Relaxed structures from a DFT study of a free-standing (-201) film of 6 cation layers cut from β (C2/m) Ga2O3; indexed on a 12.2 × 3.0 × 5.8 Å cell, 2×1 cell, with 2 HCl taken up on each face per 45 Å² cell

They can include metastable forms, forms that only their symmetry keeps from distorting, and reference structures, such as a clean host or a free molecule. Many lattices were held, and may come from another functional. Learned potentials proposed many of the starting structures, and made any amorphous part.

A film (4 Cl, 24 Ga, 4 H and 36 O atoms), relaxed in r2SCAN+rVV10:
68
Lattice="6.0842 0 0 1.521 7.3714 0 0 0 31.5" pbc="T T F"
Cl 4.558 5.416 7.024
Cl 1.518 4.113 7.193
H 3.043 0.881 9.097
H 6.092 0.91 9.108
Ga 4.566 5.006 9.125
Ga 1.53 4.901 9.178
O 3.018 5.864 9.742
O 6.118 5.857 9.733
O 4.567 3.356 10.009
O 3.051 0.858 10.064
O 6.084 0.876 10.072
O 1.528 3.326 10.154
Ga 3.063 2.659 11.037
Ga 6.074 2.665 11.038
Ga 3.042 7.241 11.088
Ga 6.094 7.234 11.07
O 4.565 1.648 12.042
O 1.528 1.612 12.068
O 1.52 6.611 12.1
O 4.574 6.61 12.082
O 3.059 4.1 12.326
O 6.078 4.097 12.329
Ga 1.526 4.943 12.879
Ga 4.569 4.965 12.899
Ga 1.525 1.487 13.926
Ga 4.564 1.496 13.918
O 6.086 2.347 14.513
O 3.045 2.351 14.517
O 1.525 4.797 14.74
O 3.047 7.192 14.704
O 6.084 7.198 14.696
O 4.566 4.799 14.752
Ga 1.523 6.549 15.73
Ga 4.566 6.552 15.74
Ga 3.046 3.834 15.77
Ga 6.088 3.832 15.759
O 6.089 5.585 16.748
O 1.522 3.191 16.796
O 4.57 3.185 16.803
O 3.045 5.586 16.76
O 3.046 0.665 16.987
O 6.087 0.661 16.983
Ga 1.523 1.525 17.574
Ga 4.568 1.517 17.582
Ga 3.045 5.439 18.62
Ga 6.087 5.419 18.601
O 1.513 6.283 19.174
O 4.577 6.286 19.171
O 1.521 1.401 19.432
O 3.052 3.772 19.399
O 6.081 3.774 19.419
O 4.568 1.365 19.458
Ga 1.53 3.142 20.412
Ga 4.561 3.151 20.431
Ga 3.061 0.346 20.462
Ga 6.071 0.354 20.461
O 3.043 7.059 21.346
O 3.049 2.136 21.427
O 6.082 2.154 21.436
O 6.088 7.028 21.49
O 1.553 4.519 21.758
O 4.536 4.527 21.767
Ga 3.041 5.484 22.321
H 3.039 2.103 22.392
H 6.089 2.13 22.402
Ga 6.089 5.378 22.375
Cl 3.051 6.271 24.307
Cl 6.096 4.971 24.476
